Relaxed structures from a DFT study of interstitial Si at the Si core of the basal 30° Shockley partial in SiC (P63mc)

They can include metastable forms and reference structures, such as a clean host or a free molecule. Learned potentials proposed many of the starting structures, and made any amorphous part.

The defect in the dipole's cell (C448Si449, charge -2), relaxed in r2SCAN:
897
Lattice="19.1785 -20.1684 -0.681 18.2296 20.1684 0.7312 0 0 12.3107" pbc="T T T"
Si 11.868 0.263 0.042
C 19.032 -2.831 0.139
C 24.286 -2.713 0.07
Si 20.801 -2.194 0.102
C 15.389 -0.331 0.076
C 17.277 -17.958 0.207
Si 20.837 -17.336 0.207
C 20.875 -5.347 0.225
Si 19.09 -4.727 0.214
Si 24.239 -4.589 0.239
Si 15.484 -2.22 0.182
C 15.555 -15.436 0.292
C 20.889 -15.446 0.257
Si 19.114 -14.812 0.267
C 19.141 -12.916 0.293
C 24.502 -12.935 0.318
Si 15.584 -12.293 0.325
Si 20.925 -12.292 0.294
C 15.591 -10.407 0.322
C 20.93 -10.401 0.301
Si 17.368 -9.774 0.299
Si 22.714 -9.765 0.323
C 17.357 -7.881 0.277
C 22.7 -7.862 0.311
Si 15.579 -7.264 0.292
Si 20.914 -7.239 0.274
C 15.554 -5.378 0.262
Si 13.777 -4.759 0.305
C 13.736 -2.865 0.269
Si 10.25 -2.321 0.335
C 13.807 -12.907 0.362
C 10.259 -10.395 0.423
C 26.291 -10.413 0.393
Si 12.037 -9.78 0.372
C 12.033 -7.897 0.351
Si 26.291 -7.382 0.411
Si 10.255 -7.29 0.414
C 10.25 -5.417 0.418
Si 26.333 -5.17 0.415
Si 28.096 -9.793 0.466
C 28.109 -7.908 0.505
Si 8.482 -4.788 0.496
C 8.489 -2.91 0.537
C 31.712 -5.359 0.636
Si 29.936 -4.655 0.604
Si 8.67 0.246 0.594
C 3.232 -2.847 0.679
Si 5.005 -2.224 0.658
C 30.101 -2.8 0.773
C 27.478 -2.403 0.798
Si 31.825 -2.197 0.763
C 5.08 -0.33 0.756
Si 3.331 0.31 0.788
C 31.914 -0.293 0.877
Si 30.155 0.335 0.932
Si 35.431 0.317 0.86
C 3.43 2.2 0.883
Si 7.053 2.784 0.944
C 8.85 2.111 0.992
C 30.212 2.244 1.036
Si 33.741 2.84 0.974
C 7.092 4.679 1.002
Si 5.305 5.334 0.971
Si 7.114 7.856 1.047
Si 28.477 2.947 1.131
Si 10.7 5.294 1.126
Si 32.017 5.368 1.07
C 10.694 7.205 1.131
C 28.491 4.816 1.155
Si 26.712 5.411 1.224
C 26.71 7.294 1.222
Si 12.476 7.852 1.211
Si 28.489 7.897 1.166
C 12.473 9.747 1.225
Si 24.931 10.395 1.223
C 24.934 12.277 1.221
C 24.994 2.26 1.286
Si 23.225 2.866 1.345
C 12.498 4.68 1.259
C 17.863 4.726 1.35
C 23.181 4.757 1.304
Si 16.077 5.349 1.324
Si 21.405 5.373 1.329
C 16.055 7.244 1.286
C 21.385 7.266 1.303
Si 17.83 7.875 1.304
Si 23.157 7.894 1.276
C 17.825 9.763 1.297
C 23.154 9.775 1.263
Si 14.257 10.389 1.272
Si 19.603 10.398 1.294
C 14.272 12.284 1.299
C 19.616 12.29 1.305
Si 12.488 12.927 1.273
Si 17.839 12.914 1.319
Si 23.165 12.905 1.271
C 23.183 14.789 1.305
Si 21.42 15.429 1.347
Si 25.074 0.351 1.368
C 14.338 2.188 1.415
C 19.7 2.22 1.407
Si 12.524 2.784 1.351
Si 17.915 2.837 1.412
C 17.874 14.802 1.357
Si 16.101 15.437 1.364
C 16.161 17.332 1.431
Si 17.939 17.961 1.438
C 23.326 -0.269 1.489
Si 19.8 0.323 1.508
C 18.017 19.858 1.514
Si 23.494 -2.146 1.639
C 18.049 -0.32 1.556
Si 14.448 0.297 1.59
C 19.937 -17.961 1.733
C 16.382 -2.847 1.72
C 21.712 -2.813 1.67
Si 18.14 -2.209 1.668
C 12.659 -0.354 1.688
Si 18.169 -17.332 1.753
C 18.218 -15.442 1.801
Si 16.446 -14.81 1.83
Si 21.792 -14.82 1.804
C 21.816 -12.924 1.831
Si 18.251 -12.293 1.836
C 18.258 -10.404 1.837
Si 20.037 -9.769 1.835
C 14.692 -7.884 1.84
C 20.024 -7.873 1.816
Si 18.243 -7.253 1.808
C 18.211 -5.365 1.768
C 23.508 -5.325 1.833
Si 16.432 -4.741 1.782
Si 21.739 -4.712 1.781
Si 12.824 -2.236 1.801
C 16.472 -12.915 1.856
Si 12.924 -12.282 1.911
Si 23.603 -12.303 1.854
C 12.928 -10.402 1.903
C 23.601 -10.414 1.87
Si 14.702 -9.776 1.863
Si 25.386 -9.79 1.938
Si 12.912 -7.271 1.878
Si 23.592 -7.225 1.856
C 12.89 -5.383 1.86
Si 11.113 -4.762 1.94
C 11.065 -2.835 1.948
Si 9.367 -9.78 1.97
C 9.365 -7.902 1.958
C 25.369 -7.901 1.964
Si 7.594 -7.28 2.02
C 7.603 -5.404 2.045
Si 29.005 -7.244 2.07
C 29.117 -5.368 2.15
Si 5.845 -4.753 2.109
Si 7.668 -2.262 2.119
Si 32.619 -4.72 2.2
Si 27.41 -4.628 2.238
C 5.883 -2.859 2.17
C 27.564 -2.779 2.21
Si 2.359 -2.211 2.23
C 7.83 -0.37 2.198
C 32.712 -2.825 2.304
Si 29.268 -2.152 2.338
Si 34.476 -2.204 2.312
C 2.43 -0.316 2.306
Si 0.676 0.316 2.333
Si 6.029 0.285 2.284
Si 27.646 0.499 2.318
C 34.548 -0.305 2.396
Si 32.782 0.327 2.433
Si 4.346 2.817 2.438
C 29.319 -0.274 2.504
C 6.129 2.171 2.451
C 32.856 2.221 2.514
C 4.396 4.708 2.494
Si 9.782 2.725 2.622
Si 31.096 2.856 2.573
C 9.793 4.641 2.63
C 31.13 4.75 2.617
Si 8.003 5.305 2.565
C 8.012 7.212 2.592
C 27.624 2.342 2.694
Si 29.37 5.408 2.686
C 29.378 7.291 2.697
Si 9.799 7.84 2.665
C 9.801 9.734 2.7
Si 25.86 2.905 2.795
C 25.832 4.787 2.78
Si 13.396 5.328 2.8
Si 24.06 5.392 2.827
C 13.378 7.227 2.766
C 18.723 7.255 2.848
C 24.046 7.28 2.811
Si 15.157 7.864 2.814
Si 20.496 7.883 2.841
Si 25.821 7.898 2.767
C 15.153 9.754 2.816
C 20.491 9.769 2.83
C 25.818 9.774 2.753
Si 11.586 10.383 2.762
Si 16.933 10.392 2.835
Si 22.267 10.4 2.807
C 11.604 12.276 2.801
C 22.276 12.288 2.812
Si 15.17 12.913 2.849
Si 20.505 12.913 2.845
C 26.048 -0.267 2.933
C 11.607 2.133 2.894
C 22.348 2.239 2.904
Si 15.237 2.823 2.941
Si 20.574 2.85 2.931
C 15.19 4.712 2.864
C 20.525 4.739 2.879
Si 18.745 5.361 2.881
C 16.949 12.286 2.854
C 15.214 14.801 2.891
C 20.532 14.799 2.881
Si 18.764 15.434 2.905
Si 22.441 0.343 3.01
C 17.032 2.206 2.96
C 18.814 17.328 2.967
C 15.396 -0.335 3.119
C 20.688 -0.305 3.064
Si 17.142 0.311 3.07
C 19.035 -2.832 3.221
C 24.492 -2.789 3.202
Si 15.483 -2.224 3.246
Si 20.805 -2.194 3.185
C 17.279 -17.957 3.287
Si 20.839 -17.336 3.283
C 20.89 -15.447 3.334
Si 19.114 -14.813 3.344
C 15.553 -5.379 3.336
C 20.858 -5.356 3.318
Si 19.083 -4.728 3.3
Si 24.501 -4.691 3.334
C 13.735 -2.87 3.325
Si 26.318 -2.115 3.33
Si 11.789 0.253 3.29
C 15.557 -15.435 3.371
C 13.808 -12.906 3.44
C 19.14 -12.917 3.371
C 24.501 -12.932 3.396
Si 15.585 -12.293 3.401
Si 20.925 -12.293 3.371
C 15.591 -10.407 3.397
C 20.928 -10.403 3.379
Si 12.038 -9.78 3.448
Si 17.367 -9.775 3.376
Si 22.711 -9.766 3.401
C 12.033 -7.897 3.428
C 17.356 -7.883 3.352
C 22.695 -7.866 3.391
Si 15.579 -7.264 3.369
Si 20.909 -7.245 3.355
Si 13.777 -4.761 3.377
C 10.258 -10.393 3.5
C 26.294 -10.426 3.478
Si 28.079 -9.78 3.545
Si 10.255 -7.292 3.482
Si 26.292 -7.238 3.504
C 10.248 -5.42 3.488
C 28.08 -7.875 3.581
C 26.294 -5.354 3.555
Si 8.479 -4.794 3.584
C 8.476 -2.921 3.648
Si 10.228 -2.319 3.595
C 31.746 -5.364 3.732
Si 29.989 -4.705 3.709
Si 5.007 -2.224 3.728
C 3.232 -2.846 3.751
C 5.09 -0.329 3.8
Si 3.335 0.309 3.846
Si 8.595 0.261 3.843
C 30.092 -2.816 3.861
Si 31.841 -2.19 3.867
Si 35.437 0.319 3.943
C 31.897 -0.288 3.976
Si 30.129 0.359 4.041
C 3.433 2.199 3.958
Si 7.038 2.8 4.029
Si 5.301 5.339 4.049
C 8.814 2.135 4.089
C 30.218 2.247 4.125
Si 33.743 2.842 4.055
C 7.084 4.689 4.082
Si 32.019 5.369 4.15
Si 7.116 7.849 4.128
C 10.217 -0.51 4.157
Si 28.476 2.913 4.215
C 28.489 4.797 4.235
Si 10.702 5.293 4.203
C 10.696 7.202 4.211
Si 28.49 7.9 4.243
C 12.504 4.684 4.331
Si 26.716 5.41 4.301
C 26.712 7.293 4.299
Si 12.478 7.849 4.293
C 12.477 9.743 4.311
C 23.154 9.775 4.339
Si 24.931 10.396 4.3
C 24.935 12.279 4.298
Si 23.166 12.906 4.346
Si 25.117 0.361 4.442
C 24.997 2.26 4.356
Si 12.537 2.794 4.423
Si 23.225 2.865 4.417
C 17.861 4.725 4.427
C 23.183 4.756 4.381
Si 16.075 5.348 4.402
Si 21.406 5.372 4.405
C 16.054 7.243 4.364
C 21.386 7.265 4.38
Si 17.83 7.875 4.382
Si 23.158 7.894 4.352
C 17.825 9.762 4.375
Si 14.26 10.385 4.352
Si 19.603 10.397 4.372
C 14.279 12.281 4.381
C 19.616 12.289 4.384
Si 12.5 12.917 4.354
Si 17.841 12.913 4.398
C 17.877 14.8 4.437
C 23.184 14.789 4.378
Si 16.107 15.436 4.447
Si 21.421 15.429 4.422
C 23.357 -0.29 4.54
C 14.354 2.189 4.486
C 19.694 2.219 4.483
Si 17.91 2.836 4.49
C 16.175 17.331 4.523
Si 17.947 17.961 4.524
C 18.027 -0.318 4.633
Si 19.785 0.322 4.583
C 18.021 19.858 4.596
C 21.731 -2.82 4.732
Si 18.129 -2.208 4.742
Si 23.52 -2.181 4.705
C 12.843 -0.369 4.743
Si 14.532 0.296 4.651
C 19.941 -17.962 4.812
Si 18.171 -17.333 4.833
C 18.201 -5.367 4.847
Si 21.778 -4.719 4.829
C 16.368 -2.844 4.797
C 18.219 -15.442 4.88
Si 16.447 -14.81 4.91
Si 21.79 -14.815 4.882
C 16.471 -12.915 4.934
C 21.817 -12.919 4.909
Si 18.251 -12.294 4.914
Si 23.606 -12.299 4.932
C 18.256 -10.406 4.915
C 23.607 -10.407 4.948
Si 14.706 -9.782 4.941
Si 20.035 -9.771 4.913
C 14.702 -7.898 4.918
C 20.019 -7.877 4.894
Si 18.238 -7.255 4.886
Si 23.598 -7.234 4.931
C 12.923 -5.422 4.937
C 23.576 -5.34 4.871
Si 16.423 -4.74 4.861
C 27.225 -2.754 4.941
Si 12.868 -2.263 4.874
Si 12.925 -12.281 4.989
C 12.928 -10.4 4.981
Si 9.369 -9.776 5.048
Si 25.393 -9.773 5.004
C 9.368 -7.894 5.037
C 25.381 -7.876 5.018
Si 12.929 -7.29 4.955
Si 11.152 -4.841 5.014
C 11.164 -3.012 5.017
Si 7.593 -7.282 5.099
Si 28.976 -7.225 5.14
C 7.595 -5.409 5.126
Si 27.199 -4.67 5.05
C 29.002 -5.324 5.179
Si 5.835 -4.759 5.188
C 5.85 -2.873 5.25
Si 7.606 -2.254 5.202
Si 32.628 -4.723 5.289
Si 2.369 -2.211 5.31
Si 29.063 -2.161 5.303
C 7.618 -0.361 5.299
C 32.706 -2.831 5.388
Si 34.475 -2.203 5.396
C 2.45 -0.315 5.384
Si 0.685 0.315 5.413
Si 5.933 0.301 5.375
C 29.185 -0.265 5.546
C 34.55 -0.305 5.474
Si 32.789 0.329 5.511
C 6.104 2.185 5.532
Si 4.336 2.829 5.519
C 32.858 2.222 5.594
C 4.39 4.716 5.573
Si 8.005 5.306 5.644
Si 9.801 2.738 5.69
Si 31.1 2.859 5.656
C 9.799 4.647 5.708
C 31.131 4.751 5.696
C 8.013 7.211 5.672
Si 9.798 7.845 5.741
C 27.593 2.372 5.766
Si 29.373 5.412 5.756
C 13.378 7.224 5.848
C 29.379 7.293 5.771
Si 25.821 7.901 5.843
C 9.795 9.746 5.774
C 25.819 9.778 5.83
Si 11.577 10.391 5.839
C 10.245 -0.519 5.897
Si 25.837 2.928 5.866
C 15.188 4.711 5.945
C 25.824 4.801 5.856
Si 13.394 5.324 5.883
Si 24.054 5.401 5.904
C 18.723 7.255 5.925
C 24.044 7.286 5.888
Si 15.157 7.864 5.894
Si 20.496 7.884 5.918
C 15.153 9.754 5.896
C 20.492 9.77 5.907
Si 16.933 10.392 5.914
Si 22.268 10.401 5.884
C 11.585 12.295 5.874
C 16.95 12.286 5.933
C 22.278 12.29 5.89
Si 15.171 12.913 5.93
Si 20.506 12.913 5.923
C 25.944 -0.278 5.995
C 11.638 2.151 5.954
C 17.027 2.207 6.042
C 22.349 2.234 5.972
Si 15.232 2.822 6.022
Si 20.573 2.848 6.004
C 20.525 4.738 5.955
Si 18.745 5.361 5.958
C 15.218 14.801 5.975
C 20.535 14.8 5.959
Si 18.768 15.435 5.985
C 20.687 -0.309 6.126
Si 22.442 0.335 6.063
Si 27.596 0.548 6.129
C 18.822 17.329 6.05
Si 20.8 -2.2 6.245
C 15.384 -0.331 6.229
Si 11.868 0.263 6.197
Si 17.134 0.312 6.166
C 19.032 -2.834 6.285
C 24.421 -2.8 6.292
Si 15.48 -2.22 6.334
Si 26.215 -2.14 6.323
C 17.278 -17.958 6.366
Si 20.838 -17.335 6.363
C 15.555 -15.436 6.45
C 20.89 -15.445 6.412
Si 19.114 -14.812 6.423
C 19.141 -12.916 6.449
Si 20.925 -12.293 6.449
C 17.354 -7.884 6.431
Si 15.577 -7.265 6.447
Si 20.912 -7.246 6.427
C 15.549 -5.379 6.416
C 20.879 -5.357 6.373
Si 19.092 -4.73 6.365
Si 24.468 -4.7 6.412
C 13.732 -2.865 6.423
C 13.806 -12.906 6.519
C 24.503 -12.932 6.474
Si 15.584 -12.293 6.481
C 15.59 -10.407 6.478
C 20.929 -10.403 6.456
Si 12.038 -9.779 6.527
Si 17.366 -9.776 6.454
Si 22.713 -9.765 6.478
C 12.033 -7.896 6.507
C 22.697 -7.867 6.465
C 26.268 -5.321 6.528
Si 13.774 -4.759 6.459
Si 10.25 -2.321 6.49
C 10.259 -10.394 6.578
C 26.291 -10.414 6.551
Si 28.074 -9.767 6.621
Si 10.255 -7.29 6.569
Si 26.279 -7.22 6.562
C 10.25 -5.417 6.574
C 28.069 -7.86 6.655
Si 8.482 -4.788 6.651
C 8.489 -2.91 6.692
Si 8.67 0.245 6.75
C 31.698 -5.349 6.791
Si 29.913 -4.69 6.753
C 3.234 -2.847 6.836
Si 5.007 -2.224 6.814
C 29.959 -2.798 6.85
Si 31.771 -2.197 6.912
C 5.081 -0.33 6.912
Si 3.332 0.31 6.945
C 31.89 -0.297 7.031
Si 35.432 0.318 7.022
C 3.431 2.2 7.039
Si 30.139 0.331 7.104
C 8.85 2.111 7.148
Si 7.052 2.784 7.099
Si 33.742 2.84 7.137
Si 5.305 5.335 7.126
C 30.203 2.238 7.193
C 7.092 4.679 7.158
Si 32.017 5.369 7.23
Si 7.116 7.856 7.204
Si 28.478 2.963 7.291
C 28.492 4.826 7.31
Si 10.7 5.296 7.283
C 10.694 7.208 7.289
Si 28.49 7.899 7.321
C 24.982 2.277 7.425
C 12.498 4.681 7.416
Si 26.713 5.421 7.377
C 16.055 7.244 7.442
C 26.711 7.3 7.375
Si 12.476 7.854 7.37
Si 23.156 7.896 7.431
C 12.472 9.751 7.387
C 23.154 9.776 7.417
Si 14.255 10.391 7.429
Si 19.603 10.398 7.449
Si 24.931 10.396 7.378
C 24.935 12.278 7.377
Si 12.482 12.929 7.43
Si 23.166 12.906 7.427
Si 25.043 0.379 7.517
Si 12.524 2.785 7.507
Si 23.213 2.875 7.491
C 17.862 4.727 7.504
C 23.177 4.763 7.456
Si 16.076 5.349 7.48
Si 21.402 5.376 7.483
C 21.384 7.268 7.458
Si 17.83 7.876 7.459
C 17.825 9.763 7.453
C 14.267 12.289 7.456
C 19.616 12.29 7.461
Si 17.841 12.914 7.476
C 17.878 14.802 7.515
C 23.184 14.789 7.461
Si 16.108 15.438 7.526
Si 21.422 15.429 7.503
C 23.309 -0.285 7.62
C 14.338 2.188 7.57
C 19.695 2.22 7.557
Si 17.912 2.838 7.565
C 16.167 17.332 7.603
Si 17.943 17.962 7.603
C 18.041 -0.321 7.704
Si 14.447 0.297 7.745
Si 19.789 0.323 7.654
C 18.018 19.858 7.673
C 21.687 -2.821 7.802
Si 18.131 -2.21 7.813
Si 23.456 -2.177 7.775
C 12.659 -0.354 7.843
C 19.938 -17.961 7.889
Si 18.17 -17.332 7.91
C 18.205 -5.368 7.915
C 23.558 -5.337 7.946
Si 16.428 -4.741 7.933
Si 21.763 -4.717 7.901
C 16.376 -2.848 7.87
C 27.184 -2.714 7.873
C 18.219 -15.441 7.958
Si 16.447 -14.809 7.987
Si 21.794 -14.818 7.96
C 16.472 -12.915 8.012
C 21.819 -12.92 7.987
Si 18.251 -12.293 7.991
Si 23.607 -12.296 8.009
C 18.257 -10.405 7.992
C 23.608 -10.403 8.025
Si 14.701 -9.776 8.019
Si 20.036 -9.771 7.989
C 14.691 -7.884 7.996
C 20.021 -7.877 7.968
Si 12.912 -7.27 8.034
Si 18.241 -7.255 7.96
Si 23.592 -7.23 8.009
C 12.889 -5.383 8.016
Si 27.175 -4.642 8.029
Si 12.824 -2.236 7.956
Si 12.924 -12.281 8.067
C 12.927 -10.401 8.059
Si 9.367 -9.779 8.126
Si 25.394 -9.762 8.077
C 9.366 -7.902 8.114
C 25.38 -7.858 8.085
Si 11.112 -4.762 8.096
C 11.065 -2.835 8.103
Si 7.594 -7.28 8.176
Si 28.965 -7.207 8.217
C 7.603 -5.404 8.201
C 28.978 -5.31 8.24
Si 5.846 -4.753 8.265
C 5.884 -2.859 8.326
Si 7.669 -2.262 8.275
Si 32.603 -4.716 8.355
C 32.646 -2.823 8.448
Si 2.362 -2.211 8.387
Si 29.036 -2.169 8.405
C 7.831 -0.37 8.354
Si 6.03 0.285 8.439
Si 34.439 -2.203 8.465
C 2.431 -0.315 8.462
C 34.532 -0.306 8.549
Si 0.677 0.317 8.49
Si 27.616 0.549 8.485
C 29.254 -0.291 8.646
Si 32.762 0.318 8.596
C 6.129 2.171 8.607
Si 4.347 2.817 8.594
C 4.397 4.709 8.65
C 32.848 2.215 8.67
Si 31.087 2.849 8.737
Si 8.004 5.306 8.72
C 8.013 7.213 8.746
C 27.607 2.373 8.848
Si 9.782 2.725 8.777
C 9.793 4.64 8.785
C 31.127 4.746 8.773
Si 29.37 5.409 8.845
Si 9.796 7.851 8.818
Si 25.842 2.932 8.941
C 25.827 4.805 8.929
C 13.379 7.229 8.923
C 29.377 7.292 8.853
Si 25.821 7.9 8.923
C 9.791 9.755 8.85
C 25.819 9.776 8.909
Si 11.573 10.4 8.916
C 25.983 -0.196 9.04
C 11.607 2.132 9.05
C 22.338 2.247 9.046
C 15.19 4.712 9.019
C 20.521 4.742 9.033
Si 13.396 5.329 8.957
Si 18.743 5.363 9.036
Si 24.053 5.401 8.981
C 18.722 7.256 9.003
C 24.043 7.287 8.966
Si 15.157 7.867 8.97
Si 20.495 7.886 8.996
C 15.151 9.757 8.972
C 20.491 9.771 8.985
Si 16.932 10.394 8.991
Si 22.267 10.401 8.963
C 11.575 12.304 8.951
C 16.945 12.289 9.009
C 22.277 12.289 8.968
Si 15.163 12.918 9.005
Si 20.506 12.913 9.001
C 15.204 14.808 9.043
C 20.533 14.799 9.037
Si 22.413 0.351 9.142
C 17.032 2.206 9.116
Si 15.237 2.824 9.097
Si 20.567 2.853 9.081
Si 18.766 15.434 9.062
C 18.818 17.328 9.126
Si 26.15 -2.064 9.242
C 20.668 -0.305 9.205
Si 17.142 0.31 9.225
C 24.366 -2.764 9.326
Si 20.774 -2.194 9.32
C 15.396 -0.336 9.274
C 17.276 -17.958 9.44
Si 20.84 -17.336 9.438
C 20.856 -5.357 9.44
Si 19.079 -4.729 9.438
C 19.015 -2.834 9.364
Si 15.484 -2.224 9.4
Si 11.79 0.253 9.446
C 15.556 -15.436 9.525
C 20.89 -15.446 9.489
Si 19.115 -14.812 9.5
C 19.141 -12.916 9.526
Si 20.925 -12.292 9.526
C 20.928 -10.402 9.533
Si 17.368 -9.775 9.531
C 17.357 -7.882 9.508
C 22.694 -7.866 9.542
Si 15.58 -7.264 9.524
Si 20.908 -7.245 9.503
C 15.554 -5.378 9.491
C 26.259 -5.29 9.522
Si 13.778 -4.761 9.532
Si 24.458 -4.665 9.471
C 13.736 -2.869 9.48
C 13.807 -12.907 9.595
C 24.501 -12.929 9.551
Si 15.585 -12.293 9.557
C 15.591 -10.407 9.553
C 26.293 -10.418 9.62
Si 12.037 -9.78 9.604
Si 22.711 -9.765 9.555
C 12.033 -7.896 9.584
Si 10.255 -7.292 9.638
Si 26.281 -7.192 9.631
C 10.248 -5.42 9.644
C 10.258 -10.393 9.656
Si 28.072 -9.76 9.7
C 28.065 -7.846 9.734
Si 8.479 -4.794 9.74
Si 29.931 -4.666 9.823
C 8.477 -2.921 9.804
Si 10.229 -2.319 9.751
C 31.709 -5.351 9.859
C 3.234 -2.847 9.907
Si 5.008 -2.224 9.883
C 29.909 -2.804 9.966
Si 31.709 -2.2 10.005
C 5.09 -0.329 9.955
Si 3.336 0.31 10.001
Si 8.595 0.26 9.999
C 31.864 -0.298 10.124
Si 35.43 0.318 10.095
C 3.433 2.199 10.113
Si 30.088 0.319 10.208
C 8.814 2.135 10.244
Si 7.038 2.8 10.184
Si 33.74 2.84 10.209
C 7.084 4.69 10.236
Si 5.301 5.34 10.204
C 10.218 -0.51 10.313
C 30.201 2.231 10.273
Si 32.017 5.368 10.304
Si 7.116 7.855 10.278
Si 28.467 2.91 10.383
C 28.485 4.797 10.392
Si 10.702 5.295 10.356
C 10.695 7.205 10.361
Si 12.476 7.856 10.446
Si 28.489 7.9 10.4
C 24.974 2.312 10.49
C 12.504 4.685 10.486
C 23.172 4.77 10.534
Si 26.713 5.41 10.458
C 16.054 7.244 10.519
C 21.382 7.27 10.535
C 26.711 7.294 10.455
Si 17.83 7.876 10.537
Si 23.156 7.896 10.509
C 12.471 9.754 10.462
C 17.824 9.764 10.53
C 23.154 9.776 10.495
Si 14.255 10.393 10.506
Si 19.602 10.398 10.527
Si 24.931 10.396 10.456
C 14.266 12.289 10.533
C 19.615 12.29 10.539
C 24.935 12.279 10.453
Si 12.481 12.934 10.507
Si 23.166 12.906 10.502
C 23.185 14.789 10.534
Si 25.057 0.433 10.555
C 14.355 2.189 10.642
C 19.696 2.22 10.64
Si 12.537 2.795 10.578
Si 17.912 2.836 10.646
Si 23.21 2.884 10.565
C 17.861 4.726 10.583
Si 16.075 5.348 10.558
Si 21.4 5.379 10.561
Si 17.838 12.914 10.553
C 17.872 14.802 10.59
Si 16.099 15.438 10.598
Si 21.422 15.429 10.578
C 27.072 -2.578 10.686
C 23.309 -0.253 10.668
Si 19.786 0.322 10.74
C 16.158 17.332 10.665
Si 17.937 17.962 10.673
C 18.016 19.858 10.748
Si 23.419 -2.134 10.82
C 18.029 -0.318 10.79
Si 14.534 0.296 10.807
Si 27.263 -4.438 10.914
C 21.666 -2.812 10.867
Si 18.129 -2.208 10.899
C 12.845 -0.369 10.9
C 19.94 -17.962 10.965
Si 18.17 -17.333 10.986
C 18.219 -15.442 11.034
Si 21.79 -14.815 11.038
C 20.023 -7.872 11.049
Si 18.241 -7.253 11.04
C 18.207 -5.364 10.998
C 23.507 -5.328 10.988
Si 16.427 -4.739 11.015
Si 21.733 -4.71 10.959
C 16.369 -2.843 10.953
Si 12.871 -2.263 11.03
Si 16.446 -14.81 11.063
C 16.471 -12.914 11.089
C 21.815 -12.92 11.065
Si 12.924 -12.282 11.144
Si 18.251 -12.292 11.069
Si 23.604 -12.301 11.088
C 12.928 -10.401 11.136
C 18.257 -10.404 11.07
C 23.602 -10.411 11.102
Si 14.706 -9.782 11.097
Si 20.037 -9.768 11.068
Si 25.387 -9.781 11.138
C 14.703 -7.897 11.074
C 25.37 -7.89 11.137
Si 12.93 -7.29 11.111
Si 23.591 -7.224 11.083
C 12.924 -5.422 11.093
Si 9.368 -9.776 11.204
C 9.368 -7.894 11.192
Si 11.153 -4.841 11.17
C 11.166 -3.012 11.173
Si 7.593 -7.282 11.255
Si 28.961 -7.186 11.295
C 7.595 -5.409 11.281
C 29.017 -5.28 11.302
Si 5.835 -4.759 11.343
Si 32.604 -4.721 11.43
C 5.851 -2.873 11.406
Si 7.606 -2.254 11.357
C 32.673 -2.83 11.506
Si 2.366 -2.211 11.463
Si 34.45 -2.204 11.528
C 7.618 -0.36 11.454
C 2.449 -0.315 11.537
Si 5.933 0.301 11.531
C 34.543 -0.307 11.62
Si 0.683 0.315 11.565
Si 28.787 -2.149 11.749
C 29.179 -0.255 11.723
Si 32.778 0.323 11.655
C 6.104 2.185 11.687
C 32.854 2.22 11.742
Si 4.336 2.829 11.674
C 4.39 4.716 11.727
Si 9.801 2.738 11.845
Si 31.092 2.853 11.802
C 31.129 4.749 11.847
Si 8.005 5.307 11.797
C 8.012 7.214 11.824
C 27.586 2.354 11.925
C 9.799 4.648 11.861
Si 29.37 5.409 11.912
C 29.378 7.291 11.927
Si 9.798 7.844 11.891
C 9.796 9.741 11.919
Si 25.837 2.918 12.023
C 25.821 4.798 12.013
Si 13.394 5.325 12.036
C 13.377 7.226 11.999
C 24.043 7.286 12.044
Si 15.156 7.865 12.047
Si 25.821 7.899 12
C 15.151 9.755 12.048
C 25.819 9.777 11.986
Si 11.573 10.402 11.993
Si 22.268 10.401 12.041
C 11.575 12.309 12.028
C 22.277 12.29 12.045
Si 26.059 -2.05 12.131
C 10.246 -0.519 12.053
C 25.86 -0.182 12.066
C 11.638 2.151 12.109
C 22.353 2.244 12.132
C 15.188 4.711 12.1
C 20.524 4.74 12.112
Si 18.745 5.361 12.114
Si 24.053 5.399 12.06
C 18.723 7.255 12.081
Si 20.496 7.885 12.075
C 20.491 9.77 12.063
Si 16.932 10.393 12.068
C 16.946 12.288 12.086
Si 15.165 12.916 12.082
Si 20.505 12.913 12.078
C 15.205 14.804 12.121
C 20.533 14.8 12.113
Si 18.765 15.435 12.138
Si 22.446 0.348 12.226
C 17.031 2.206 12.199
Si 15.234 2.822 12.178
Si 20.575 2.851 12.163
C 18.817 17.329 12.199
C 20.692 -0.304 12.29
Si 17.14 0.311 12.325
Si 27.57 0.501 12.293
